Relaxed surfaces of La3Ir2 (R-3)

Miller indices refer to the conventional cell with roughly a = 8.9 Å, c = 17.5 Å. A slab's termination, or an adsorbate's site, needn't be the most stable one. Unless it was free, the lattice is the bulk crystal's, which may come from another functional.

A (10-11) slab (12 Ir and 18 La atoms, net moment 0.9 μB), relaxed in r2SCAN:
30
Lattice="7.7658 0 0 -2.6501 7.2997 0 0 0 28.5093" pbc="T T F"
La 3.793 0.238 8.052
Ir 5.817 2.109 8.105
La 3.645 3.995 8.499
La 7.596 0.137 9.209
La -0.204 4 9.566
Ir 2.134 1.892 9.793
Ir 2.216 5.989 10.177
La 5.079 1.853 10.875
Ir 5.2 4.999 10.936
La -0.197 7.029 11.773
Ir 0.163 1.872 11.971
La 2.456 3.761 12.121
La 3.855 6.869 13.028
La 6.184 3.74 13.575
Ir 4.132 1.344 13.691
Ir 3.449 4.228 14.818
La 1.397 1.832 14.934
La 1.077 6.002 15.481
La 5.125 1.811 16.388
Ir -0.348 3.7 16.539
La 5.128 5.842 16.737
Ir 2.381 0.573 17.574
La 2.502 3.719 17.635
Ir 2.715 6.882 18.332
Ir 5.448 3.679 18.717
La 0.019 1.572 18.943
La -0.015 5.435 19.301
La 3.936 1.576 20.011
Ir 1.764 3.463 20.405
La 3.788 5.334 20.458

A (11-20) slab (36 Ir and 54 La atoms, net moment 0.9 μB), relaxed in r2SCAN:
90
Lattice="11.8222 0 0 3.2393 15.1901 0 0 0 29.0107" pbc="T T F"
La 9.871 2.837 7.912
La 3.652 14.157 7.958
La 11.668 10.517 8.06
La 11.573 14.638 8.932
La 10.136 7.074 8.953
Ir 11.584 4.693 9.081
La 6.348 5.101 9.132
La 7.874 12.753 9.076
Ir 13.433 12.446 9.183
Ir 4.545 7.519 9.61
Ir 5.71 14.766 9.63
Ir 7.856 2.429 9.749
Ir 10.682 0.841 9.765
La 1.37 2.297 9.819
La 3.241 10.039 9.773
Ir 9.545 10.151 9.781
La 6.838 9.066 10.009
La 5.107 1.495 10.061
La 1.917 6.337 10.26
Ir 12.263 8.827 10.327
Ir 4.106 4.207 10.63
Ir 5.678 11.947 10.613
Ir 8.025 6.484 11.13
La 9.911 4.221 11.216
Ir 9.564 14.118 11.207
La 11.584 11.783 11.327
La 3.29 13.761 11.306
La 8.435 0.847 12.235
La 8.279 11.417 12.239
La 4.994 6.867 12.271
La 9.987 8.346 12.254
La 6.646 14.495 12.338
La 6.647 3.758 12.376
Ir 7.082 8.714 13.223
Ir 5.4 1.236 13.266
La 3.303 3.469 13.264
La 5.049 10.938 13.282
La 13.353 8.928 13.383
La 11.71 1.43 13.636
Ir 9.354 3.404 13.957
Ir 10.95 10.97 13.988
Ir 2.786 6.349 14.174
Ir 4.409 13.925 14.18
La 9.87 13.815 14.3
La 11.945 5.307 14.515
La 8.218 6.085 14.495
La 13.532 12.768 14.711
Ir 5.555 5.044 14.837
Ir 7.171 12.658 14.831
Ir 9.213 0.423 15.023
Ir 10.809 7.989 15.054
La 8.453 9.963 15.375
La 6.809 2.465 15.628
La 3.291 0.455 15.729
La 5.037 7.924 15.747
Ir 2.94 10.157 15.745
Ir 1.259 2.678 15.787
La 1.693 7.634 16.635
La 3.347 4.526 16.74
La 4.934 12.088 16.673
La 10.175 3.047 16.757
La 11.728 10.546 16.776
La 3.301 15.166 16.771
La 8.29 12.822 17.705
La 11.818 14.799 17.684
La 10.252 7.172 17.795
Ir 13.838 12.464 17.803
Ir 12.137 4.909 17.881
Ir 4.234 7.185 18.38
Ir 5.902 14.636 18.397
Ir 7.899 2.565 18.684
La 6.424 5.056 18.751
La 3.233 9.897 18.95
La 1.502 2.326 19.002
Ir 10.618 1.241 19.229
La 5.099 1.354 19.238
La 6.971 9.096 19.192
Ir 9.481 10.552 19.246
Ir 12.307 8.964 19.262
Ir 3.796 3.874 19.4
Ir 5.87 11.817 19.381
Ir 9.969 14.137 19.828
La 1.992 6.292 19.879
Ir 8.579 6.7 19.93
La 3.706 13.83 19.934
La 10.027 4.319 20.058
La 11.829 11.944 20.079
La 8.495 0.875 20.95
La 10.291 8.555 21.098
La 7.928 12.425 21.053

A (0001) slab (24 Ir and 36 La atoms), relaxed in r2SCAN:
60
Lattice="8.9138 0 0 0 15.4392 0 0 0 27.2715" pbc="T T F"
La 8.854 15.428 7.788
La 2.631 9.884 9.01
La 3.527 5.052 9.057
La 7.428 8.154 9.143
La 3.162 0.639 9.285
La 7.81 12.305 9.333
Ir 0.839 2.229 9.385
La 6.761 2.479 9.396
Ir 1.491 13.622 9.354
Ir 6.464 15.047 9.464
Ir 1.755 7.406 9.64
Ir 6.119 5.531 9.702
Ir 5.555 10.237 9.69
La 0.102 5.079 10.104
La 4.389 12.87 10.084
La 4.468 7.746 11.179
La 0.004 15.428 11.237
Ir 7.3 7.266 11.941
Ir 3.427 10.426 11.895
Ir 7.938 2.75 12.025
Ir 2.612 5.506 11.954
Ir 7.072 13.193 11.978
Ir 2.879 14.913 11.981
La 2.129 2.685 12.314
La 1.107 8.294 12.309
La 1.28 12.262 12.291
La 5.542 0.455 12.376
La 5.636 4.575 12.41
La 6.583 10.352 12.393
La 0.009 5.199 13.616
La 4.448 12.813 13.655
La 7.829 2.118 14.895
La 6.787 7.66 14.878
La 7.735 13.438 14.862
La 3.177 5.751 14.98
La 3.35 9.718 14.963
La 2.328 15.327 14.957
Ir 5.433 15.263 15.247
Ir 1.578 3.1 15.29
Ir 6.298 4.819 15.293
Ir 6.071 10.747 15.33
Ir 1.845 12.506 15.317
Ir 1.03 7.586 15.376
La 4.453 2.584 16.035
La 8.902 10.266 16.093
La 0.068 5.142 17.188
La 4.355 12.933 17.167
Ir 7.816 7.775 17.581
Ir 2.702 10.606 17.632
Ir 7.252 12.482 17.569
Ir 6.907 2.966 17.807
La 6.609 0.094 17.876
Ir 3.618 0.344 17.886
Ir 2.966 4.39 17.917
La 5.56 5.708 17.939
La 1.295 1.935 17.986
La 5.943 9.858 18.128
La 0.93 12.96 18.215
La 1.826 8.129 18.261
La 4.517 2.584 19.483

A (10-10) slab (24 Ir and 36 La atoms, net moment 0.9 μB), relaxed in r2SCAN:
60
Lattice="8.9138 0 0 0 17.4472 0 0 0 24.5929" pbc="T T F"
La 8.06 10.346 7.69
La 1.087 6.97 8.036
La 4.468 11.644 8.109
Ir 7.051 13.14 8.207
La 1.767 1.253 8.301
La 6.995 4.424 8.403
La 4.679 8.012 8.397
La 4.506 15.167 8.547
Ir 1.763 15.841 8.541
Ir 7.915 1.521 8.681
Ir 1.756 10.075 8.767
La 7.941 16.122 8.755
Ir 0.751 4.059 8.857
Ir 7.463 7.538 9.016
La 1.15 12.961 9.185
Ir 6.064 9.987 9.846
La 5.52 1.218 10.347
La 3.169 4.517 10.274
Ir 2.77 7.474 10.466
Ir 3.572 13.248 10.629
La 6.505 12.874 10.801
La 0.019 9.283 10.991
La 8.848 5.772 11.075
Ir 5.5 15.788 11.069
La 8.843 2.297 11.214
Ir 6.256 4.228 11.196
La 3.432 10.369 11.245
La 2.303 16.228 11.199
Ir 2.783 1.697 11.317
La 5.714 7.08 11.621
La 7.657 16.183 12.972
Ir 1.674 4.119 13.276
La 1.025 12.894 13.348
Ir 7.115 1.588 13.397
La 4.528 3.518 13.379
La 2.154 7.035 13.393
La 4.522 0.044 13.518
Ir 7.87 7.475 13.524
La 4.438 13.98 13.602
La 6.865 10.389 13.792
Ir 0.884 10.015 13.964
Ir 1.686 15.789 14.127
La 7.851 4.598 14.246
La 1.287 1.299 14.319
Ir 7.307 13.276 14.747
La 3.307 10.301 15.408
Ir 5.907 15.725 15.577
Ir 3.706 1.757 15.736
La 5.43 7.141 15.838
Ir 2.7 13.188 15.825
Ir 5.455 4.294 15.912
La 8.864 8.096 16.046
Ir 2.693 7.422 16.052
La 6.375 1.392 16.189
La 8.691 15.251 16.196
La 2.69 4.562 16.292
Ir 6.319 10.123 16.386
La 8.902 11.619 16.484
La 3.37 16.293 16.557
La 5.311 12.917 16.903
